Relaxed structures: amorphous Co65Fe23B6Zr6

A learned potential made each cell by melting and quenching, and DFT then relaxed it at 0 K.

A cell of the glass, with its volume free (B6Co64Fe23Zr6), relaxed in r2SCAN:
99
Lattice="10.4409 0 0 0 10.4409 0 0 0 10.4409" pbc="T T T"
Co 2.952 2.528 0.125
Fe 7.129 5.596 0.207
Co 0.315 2.025 0.743
Co 7.385 3.328 0.815
Fe 9.416 7.897 0.864
Co 2.881 9.05 0.924
Fe 5.321 1.827 1.226
Zr 4.659 6.719 1.196
Co 5.529 9.31 1.177
Co 1.062 4.439 1.302
Co 7.779 9.496 1.325
Co 0.361 9.783 1.384
Co 8.569 1.274 1.485
Co 9.291 5.576 1.527
Co 2.335 0.947 1.76
Fe 3.615 3.952 1.886
Zr 1.425 7.088 1.987
Fe 7.267 7.227 2.135
Co 5.897 4.603 2.209
Fe 9.436 3.278 2.514
Co 4.19 0.004 2.589
Fe 1.603 2.916 2.901
Co 6.549 0.556 3.017
Co 0.184 0.913 2.981
Co 7.088 2.772 3.013
B 0.09 8.936 3.185
Co 9.425 7.123 3.322
Co 3.932 8.115 3.257
Co 2.032 9.435 3.393
Co 4.554 2.292 3.455
Co 7.83 5.275 3.494
Co 6.098 8.807 3.452
Co 8.651 9.426 3.484
Co 2.538 5.446 3.612
B 4.397 4.749 3.651
Co 0.147 4.953 3.736
Co 5.602 6.41 3.902
Fe 8.627 1.273 4.186
Co 2.438 1.091 4.278
Co 5.919 4.031 4.655
Co 7.583 7.583 4.748
Co 0.202 2.557 4.842
Co 4.678 10.264 4.836
Co 8.431 3.59 4.91
Fe 0.57 7.826 4.886
Co 0.239 10.316 5.025
Co 2.833 7.464 5.108
Fe 6.313 1.719 5.235
Zr 2.946 3.512 5.365
Co 7.166 9.961 5.483
B 10.157 4.367 5.743
Co 1.326 5.635 5.692
Co 5.279 7.947 5.675
Co 4.225 5.677 5.805
Fe 9.209 6.233 5.755
Fe 2.507 9.659 6.075
Fe 6.883 5.524 6.151
Co 9.262 8.915 6.204
Co 1.418 1.34 6.405
Co 4.081 1.495 6.371
B 7.095 3.36 6.372
Fe 9.197 1.264 6.627
Co 5.221 3.565 6.935
Fe 7.227 7.861 7.145
Fe 0.892 3.461 7.229
Co 8.896 3.612 7.26
Co 3.604 7.726 7.315
Co 1.083 7.763 7.271
Co 6.807 1.636 7.566
Zr 5.191 9.931 7.557
Co 0.403 9.993 7.748
Fe 2.362 5.668 7.8
Fe 10.299 5.67 7.835
Co 8.029 9.987 7.957
Fe 2.657 1.368 8.294
Co 3.44 3.694 8.279
Co 7.959 5.912 8.273
Zr 5.187 6.032 8.436
Co 9.4 7.928 8.502
Co 0.136 1.72 8.639
Fe 6.865 3.83 8.619
Co 2.732 9.398 8.655
Co 4.902 1.955 8.898
Co 8.391 1.736 9.301
Co 1.363 3.739 9.409
Co 2.797 7.218 9.607
Co 4.806 8.46 9.586
Co 6.575 0.138 9.848
Fe 7.186 8.056 9.815
Fe 0.878 8.527 9.824
B 6.544 2.175 9.943
Zr 9.391 3.994 9.9
B 8.972 6.459 9.907
Fe 9.357 10.137 9.899
Co 0.603 6.173 10.004
Co 1.512 0.382 10.056
Co 4.034 0.298 10.264
Co 5.121 3.968 10.327
Co 2.963 5.091 10.315

A cell of the glass, with its volume free (B6Co66Fe23Zr6), relaxed in r2SCAN:
101
Lattice="10.518 0 0 0 10.518 0 0 0 10.518" pbc="T T T"
Co 0.683 5.302 0.258
Co 4.999 10.021 0.426
Fe 8.823 4.75 0.517
Zr 0.328 9.177 0.553
Co 8.042 2.458 0.826
Zr 5.142 6.868 0.975
Co 3.061 8.384 0.974
Co 9.194 0.424 1.054
Co 7.72 8.623 1.144
Co 2.887 0.372 1.315
Fe 10.423 2.921 1.329
Fe 2.786 5.52 1.395
Co 4.728 1.77 1.725
Co 9.371 6.83 1.679
Co 1.17 7.171 1.694
Co 2.46 3.001 1.776
Co 6.231 4.025 1.76
B 4.233 4.206 1.966
Fe 6.844 0.13 2.153
Fe 0.793 0.832 2.248
Co 7.214 6.05 2.295
Co 0.417 4.928 2.573
Fe 4.461 9.53 2.705
Co 8.778 4.055 2.857
Fe 9.121 1.553 3.085
Fe 1.946 9.31 3.07
Fe 6.909 2.328 3.185
Co 3.05 7.235 3.329
Co 6.866 8.352 3.274
Co 4.818 5.576 3.435
Zr 9.491 9.231 3.413
Co 2.779 1.516 3.539
Co 4.67 3.208 3.621
B 5.022 7.573 3.614
Co 2.525 4.537 3.771
Co 0.648 6.909 3.847
Fe 0.695 2.828 3.939
Co 5.137 0.868 4.015
Co 8.741 6.562 3.958
Fe 6.872 4.538 4.281
Co 0.733 0.351 4.556
Co 7.37 0.176 4.69
Co 5.316 9.12 4.93
B 9.252 0.893 5.026
Co 8.689 3.066 5.008
Fe 10.35 4.877 5.075
Fe 6.332 6.712 5.132
Co 3.239 10.428 5.126
Co 6.214 2.5 5.444
Co 1.538 8.583 5.395
Co 7.785 8.473 5.543
Co 1.868 6.05 5.644
Fe 3.984 7.082 5.639
B 1.934 1.613 5.709
Co 3.892 2.319 5.654
Fe 4.547 4.588 5.738
Co 9.99 7.579 5.733
Co 1.882 3.707 6.055
Co 8.319 5.786 6.106
Co 10.494 1.857 6.26
Co 9.612 9.874 6.265
Co 5.608 0.415 6.418
Co 8.023 1.587 6.729
Co 7.147 4.011 6.867
Fe 1.383 10.429 6.908
Co 3.666 9.132 6.963
Fe 5.862 8.438 7.103
Co 9.777 3.787 7.212
B 3.181 5.513 7.18
Co 10.368 6.215 7.421
Co 3.416 1.085 7.463
Co 2.305 7.385 7.611
Co 7.608 9.867 7.711
Fe 8.199 7.493 7.752
Fe 5.495 2.553 7.867
Co 3.525 3.686 8.015
Fe 1.489 2.308 8.106
Zr 5.596 5.901 8.055
Fe 0.223 8.554 8.094
Co 1.423 4.927 8.187
B 6.938 1.089 8.392
Co 8.47 5.212 8.549
Zr 9.732 0.754 8.746
Co 5.225 10.499 8.665
Fe 7.917 2.893 8.895
Co 4.202 8.04 9.111
Zr 2.557 9.969 9.306
Co 3.337 5.734 9.396
Co 10.213 3.431 9.511
Fe 6.419 8.502 9.499
Co 8.764 8.845 9.621
Co 9.909 6.794 9.66
Co 3.641 1.805 9.822
Co 1.748 7.28 9.871
Co 6.636 4.437 10.044
Co 2.037 3.609 10.096
Co 7.364 0.195 10.154
Co 5.949 1.95 10.25
Co 7.593 6.634 10.258
Co 1.159 1.424 10.474
Co 4.393 3.979 10.46

A cell of the glass, with its volume free (B6Co64Fe23Zr6), relaxed in r2SCAN:
99
Lattice="10.4842 0 0 0 10.4842 0 0 0 10.4842" pbc="T T T"
Co 3.702 6.048 0.196
Co 3.515 8.821 0.252
Co 5.843 9.605 0.281
Co 0.582 0.715 0.427
Co 8.928 1.742 0.36
Fe 10.387 4.693 0.389
Fe 1.421 7.124 0.44
Co 6.31 6.586 0.567
Co 2.141 2.984 0.672
B 2.455 0.036 0.769
Co 5.953 4.263 0.936
Co 4.235 0.823 0.978
Co 9.823 8.703 1.044
Co 8.052 10.22 1.135
Fe 6.32 1.725 1.205
Co 9.054 6.476 1.163
Fe 8.259 3.742 1.441
Fe 1.93 5.083 1.747
Co 7.413 8.103 1.945
Co 4.066 3.049 2
Co 5.088 7.978 1.992
Fe 1.382 9.324 1.994
Fe 0.083 2.828 2.066
Co 2.861 7.474 2.216
Co 2.127 1.317 2.406
Co 10.079 0.489 2.518
Co 0.552 7.108 2.645
Co 8.075 1.583 2.718
Fe 7.423 5.654 2.652
Co 6.04 10.06 2.684
Co 3.556 9.771 2.793
Zr 4.59 5.462 2.935
Co 6.291 3.316 3.162
Fe 10.147 5.004 3.329
Fe 4.712 1.338 3.448
Co 2.131 3.549 3.485
Fe 8.178 9.671 3.545
Co 8.932 7.207 3.635
B 1.2 0.203 3.808
Co 10.442 9.063 3.905
Co 8.51 3.475 4.041
Co 2.203 6.122 4.007
Co 4.055 7.796 4.252
Co 0.44 2.145 4.402
Co 6.787 1.327 4.629
Co 4.176 3.272 4.589
Zr 6.539 7.712 4.687
Fe 2.156 8.96 4.733
Co 2.801 0.983 4.846
Co 9.104 0.768 4.917
Fe 6.787 5.101 4.908
Co 4.723 9.883 5.048
Co 0.435 7.038 5.208
Co 2.525 4.651 5.636
Co 4.674 5.859 5.577
Co 0.283 4.074 5.688
Co 9.102 8.699 5.68
Co 6.256 3.171 5.818
Co 0.836 0.169 5.888
Fe 6.942 9.96 5.978
Co 8.72 2.823 6.239
Co 2.639 7.161 6.227
Co 4.699 1.383 6.288
Zr 8.908 5.892 6.277
B 4.307 3.979 6.429
B 10.406 1.825 6.611
Co 4.702 7.971 6.831
B 5.779 4.86 7.013
Co 9.076 0.092 7.146
Fe 0.602 8.623 7.157
Co 1.182 5.732 7.267
Fe 6.896 1.477 7.378
Zr 2.282 2.77 7.419
Zr 3.148 9.997 7.484
Co 6.583 6.679 7.673
Co 8.167 8.429 7.72
Co 7.493 4.13 7.819
Co 3.712 5.43 7.84
Co 5.108 3.076 8.003
Co 10.039 4.31 8.197
Fe 5.974 9.478 8.16
Co 0.665 0.7 8.255
Co 9.024 2.004 8.444
Fe 2.562 7.365 8.678
Zr 10.092 6.978 9.082
Co 5.06 1.033 9.189
Fe 5.561 5.128 9.242
Co 4.952 7.601 9.274
Co 7.421 0.373 9.449
Fe 9.521 9.835 9.405
Co 1.853 4.972 9.496
Co 2.682 1.134 9.596
Co 0.463 2.66 9.645
Fe 6.885 2.875 9.683
Fe 1.391 9.302 9.715
B 8.951 3.546 9.767
Fe 7.972 5.383 9.811
Co 7.698 8.213 10.007
Co 4.204 3.217 10.095

A cell of the glass, with its volume free (B6Co66Fe23Zr6), relaxed in r2SCAN:
101
Lattice="10.5239 0 0 0 10.5239 0 0 0 10.5239" pbc="T T T"
Co 2.072 4.643 0.045
Zr 4.446 5.947 0.295
Fe 7.152 6.614 0.313
Co 8.073 0.529 0.468
Co 1.964 9.901 0.476
Fe 5.897 8.886 0.574
Co 4.332 0.333 0.768
Co 8.57 4.741 0.843
Fe 1.903 1.985 0.864
Fe 9.308 7.376 0.982
Co 9.897 9.734 1.22
Co 3.523 8.57 1.6
Fe 10.019 2.488 1.68
Co 1.025 8.093 1.774
Co 6.342 0.566 2.03
Fe 7.518 2.68 2.006
Co 5.013 2.78 1.99
Co 2.853 3.792 2.047
Co 6.447 4.95 2.024
Zr 0.337 5.184 2.062
Co 7.642 8.913 2.105
Co 2.737 6.466 2.26
Co 5.656 7.179 2.427
Co 1.052 0.199 2.525
Co 8.928 0.708 2.674
Co 8.019 6.658 2.836
Fe 3.427 0.752 2.946
Fe 5.082 9.393 3.01
Fe 4.334 5.062 3.185
Co 1.488 2.449 3.343
Co 8.247 4.427 3.548
B 1.205 6.956 3.502
Zr 9.837 8.614 3.762
Fe 2.271 8.927 3.905
Fe 6.06 3.522 4.04
Co 5.633 1.242 4.072
Co 7.445 10.418 4.103
Co 3.658 2.872 4.234
Fe 10.216 3.459 4.231
Co 2.012 4.927 4.303
Co 4.015 7.227 4.314
Co 6.23 5.828 4.414
Co 10.034 5.967 4.357
Co 10.342 0.899 4.496
B 8.164 6.123 4.986
Zr 6.617 8.241 5.015
Co 2.132 0.873 5.08
Co 4.245 9.805 5.124
B 4.129 1.258 5.349
Zr 8.133 2.182 5.453
Fe 1.209 7.027 5.494
Co 4.242 4.69 5.59
B 0.51 4.958 5.74
Co 0.723 9.336 6.038
Co 8.658 9.899 5.952
Co 5.43 2.591 6.189
Fe 0.837 2.952 6.242
Co 9.044 4.628 6.215
Co 6.684 4.503 6.302
B 2.616 9.849 6.334
Fe 9.43 7.411 6.394
Co 3.014 7.942 6.368
Fe 6.26 0.31 6.477
Co 5.033 6.548 6.572
Co 3.146 2.794 6.681
Co 2.263 5.285 6.819
Co 10.069 0.925 6.885
Co 7.367 6.572 6.965
Fe 3.983 0.559 7.307
Co 1.646 0.874 7.448
Co 4.889 8.904 7.355
Co 7.444 8.895 7.627
Fe 0.16 4.939 7.911
Co 0.971 7.267 7.921
Co 9.542 2.834 7.982
Co 7.099 2.897 8.035
Fe 9.84 9.308 7.962
Fe 7.978 0.721 8.351
Co 5.837 5.19 8.449
Co 3.64 6.958 8.367
Fe 2.073 9.285 8.417
Co 4.906 2.324 8.493
Co 3.674 4.397 8.546
Co 1.781 2.947 8.716
Fe 8.297 4.926 8.826
Co 8.917 7.177 8.787
B 2.046 5.738 8.876
Co 6.065 7.542 8.94
Co 5.832 10.299 9.062
Co 3.023 0.905 9.454
Zr 0.02 0.831 9.712
Co 3.97 8.9 9.717
Co 0.221 8.524 9.939
Co 8.13 9.032 9.941
Co 0.099 6.07 10.005
Co 8.383 2.646 10.115
Co 10.494 3.647 10.124
Co 2.203 7.316 10.328
Co 6.11 1.684 10.392
Fe 6.348 3.946 10.379
Co 3.864 2.968 10.48
